Relaxed point defects in NaScTe2 (R-3m)

Each is one defect in a periodic cell, named by the atoms that it adds and removes. Nearby atoms may have rearranged, and its site needn't be the most stable one. Unless it was free, the lattice is the bulk crystal's, which may come from another functional.

Sb in place of one Te atom (Na12SbSc12Te23, charge +1), relaxed in r2SCAN+rVV10:
48
Lattice="-8.4237 2.4317 -7.3979 -2.1059 -8.511 -7.3979 -10.5297 1.2159 7.3979" pbc="T T T"
Te -8.717 -5.026 -12.229
Sc -10.744 -3.31 -11.05
Sb -10.276 -5.936 -9.917
Te -6.255 -6.148 -9.424
Te -12.753 -2.375 -9.361
Te -8.452 -2.346 -9.41
Na -8.403 -4.857 -7.461
Na -16.783 -4.907 -7.443
Na -12.69 -4.811 -7.379
Na -10.529 -1.211 -7.377
Na -8.456 2.412 -7.368
Na -14.819 -1.263 -7.304
Te -8.456 -7.301 -5.381
Te -4.255 -7.21 -5.379
Te -10.552 -3.67 -5.38
Te -6.322 -3.649 -5.369
Te -8.374 -0.079 -5.389
Te -12.663 -0.014 -5.383
Te -14.822 -3.653 -5.31
Sc -10.502 1.23 -3.847
Sc -14.693 -6.08 -3.676
Sc -10.531 -6.079 -3.702
Sc -6.368 -6.081 -3.735
Sc -8.449 -2.477 -3.735
Sc -12.631 -2.425 -3.706
Sc -4.211 -2.43 -3.712
Sc -6.138 0.862 -3.66
Sc -14.734 1.22 -3.709
Sc -16.846 -2.426 -3.549
Te -10.489 -1.153 -2.088
Te -12.564 2.434 -2.091
Te -12.6 -4.853 -2.028
Te -8.454 -4.883 -2.034
Te -6.327 -1.341 -1.963
Te -14.708 -1.196 -2.025
Te -2.108 -1.215 -2.043
Te -16.821 2.458 -2.029
Na -12.568 0.042 -0.066
Na -14.74 -3.636 -0.024
Na -10.536 -3.572 -0.042
Na -8.405 -0.07 0.02
Na -16.835 0.003 -0.021
Na -4.203 -0.002 0.022
Te -12.62 -2.345 1.982
Te -14.657 1.188 1.982
Te -10.495 1.238 2.018
Te -8.474 -2.495 2.085
Sc -10.509 -1.172 3.725

Sb in place of one Te atom (Na12SbSc12Te23, charge +3), loosely relaxed in r2SCAN+rVV10:
48
Lattice="-8.4237 2.4317 -7.3979 -2.1059 -8.511 -7.3979 -10.5297 1.2159 7.3979" pbc="T T T"
Te -12.469 -4.99 -12.44
Sc -10.318 -3.355 -11.181
Sb -10.888 -6.291 -10.329
Te -6.27 -6.06 -9.353
Te -12.537 -2.525 -9.415
Te -8.381 -2.397 -9.357
Na -16.867 -4.86 -7.355
Na -21.029 -4.847 -7.365
Na -10.566 -1.183 -7.378
Na -12.738 -4.816 -7.308
Na -8.337 -4.81 -7.329
Te -12.859 -0.127 -5.487
Te -8.37 -7.269 -5.367
Te -10.483 -3.611 -5.363
Te -14.781 -3.686 -5.32
Te -18.868 -3.598 -5.331
Te -6.263 -3.618 -5.285
Te -8.456 0.206 -5.039
Sc -5.964 1.253 -3.779
Sc -14.668 -6.079 -3.65
Sc -10.511 -6.069 -3.711
Sc -12.685 -2.539 -3.703
Sc -14.861 1.229 -3.708
Sc -6.356 -6.048 -3.622
Sc -8.414 -2.487 -3.628
Sc -16.785 -2.395 -3.634
Sc -4.186 -2.413 -3.592
Sc -11.122 0.872 -3.646
Te -12.606 -4.883 -2.006
Te -8.434 -4.873 -1.999
Te -10.562 -1.323 -1.99
Te -14.696 -1.188 -2.036
Te -2.077 -1.202 -1.981
Te -6.352 -1.088 -2.016
Te -16.849 2.466 -2.004
Te -12.746 2.452 -1.994
Na -6.396 -3.694 -0.079
Na -10.54 -3.667 0.038
Na -14.689 -3.554 -0.004
Na -4.199 -0.05 0.021
Na -16.74 -0.001 -0.003
Na -12.576 0.032 -0.027
Na -8.436 -0.108 0.091
Te -12.638 -2.307 2.03
Te -14.64 1.156 2.033
Te -10.495 1.241 2.038
Te -8.478 -2.447 2.074
Sc -10.492 -1.148 3.743

Sb in place of one Te atom (Na12SbSc12Te23, charge +2, atomic moments summing to 0.5 μB), relaxed in r2SCAN+rVV10:
48
Lattice="-8.4237 2.4317 -7.3979 -2.1059 -8.511 -7.3979 -10.5297 1.2159 7.3979" pbc="T T T"
Te -12.405 -4.985 -12.325
Sc -10.336 -3.27 -11.073
Sb -10.881 -5.95 -10.018
Te -6.361 -6.086 -9.403
Te -12.6 -2.389 -9.382
Te -8.33 -2.345 -9.353
Na -16.855 -4.863 -7.372
Na -12.707 -4.809 -7.379
Na -8.38 -4.798 -7.359
Na -10.505 -1.195 -7.358
Na -6.262 -1.215 -7.331
Na -8.391 2.404 -7.346
Te -8.358 -7.285 -5.358
Te -10.527 -3.671 -5.361
Te -12.768 -0.097 -5.433
Te -14.774 -3.668 -5.332
Te -6.247 -3.697 -5.307
Te -18.932 -3.606 -5.285
Te -8.437 -0.014 -5.286
Sc -6.178 1.178 -3.801
Sc -14.727 -6.069 -3.66
Sc -10.507 -6.09 -3.702
Sc -12.679 -2.521 -3.69
Sc -8.413 -2.489 -3.712
Sc -16.802 -2.417 -3.654
Sc -10.821 0.846 -3.694
Sc -14.786 1.206 -3.698
Sc -6.345 -6.067 -3.596
Sc -4.207 -2.393 -3.632
Te -12.627 -4.897 -2.013
Te -8.428 -4.88 -2.011
Te -10.529 -1.35 -1.995
Te -14.711 -1.214 -2.034
Te -2.092 -1.186 -2.007
Te -6.384 -1.143 -2.041
Te -16.826 2.45 -2.02
Te -12.667 2.389 -2.032
Na -14.714 -3.608 -0.011
Na -6.401 -3.644 -0.029
Na -4.229 -0.052 -0.001
Na -12.598 0.026 -0.038
Na -10.538 -3.695 0.052
Na -8.444 -0.061 0.061
Te -12.642 -2.293 2.015
Te -14.688 1.197 2.03
Te -10.517 1.255 2.04
Te -8.458 -2.435 2.074
Sc -10.49 -1.126 3.721
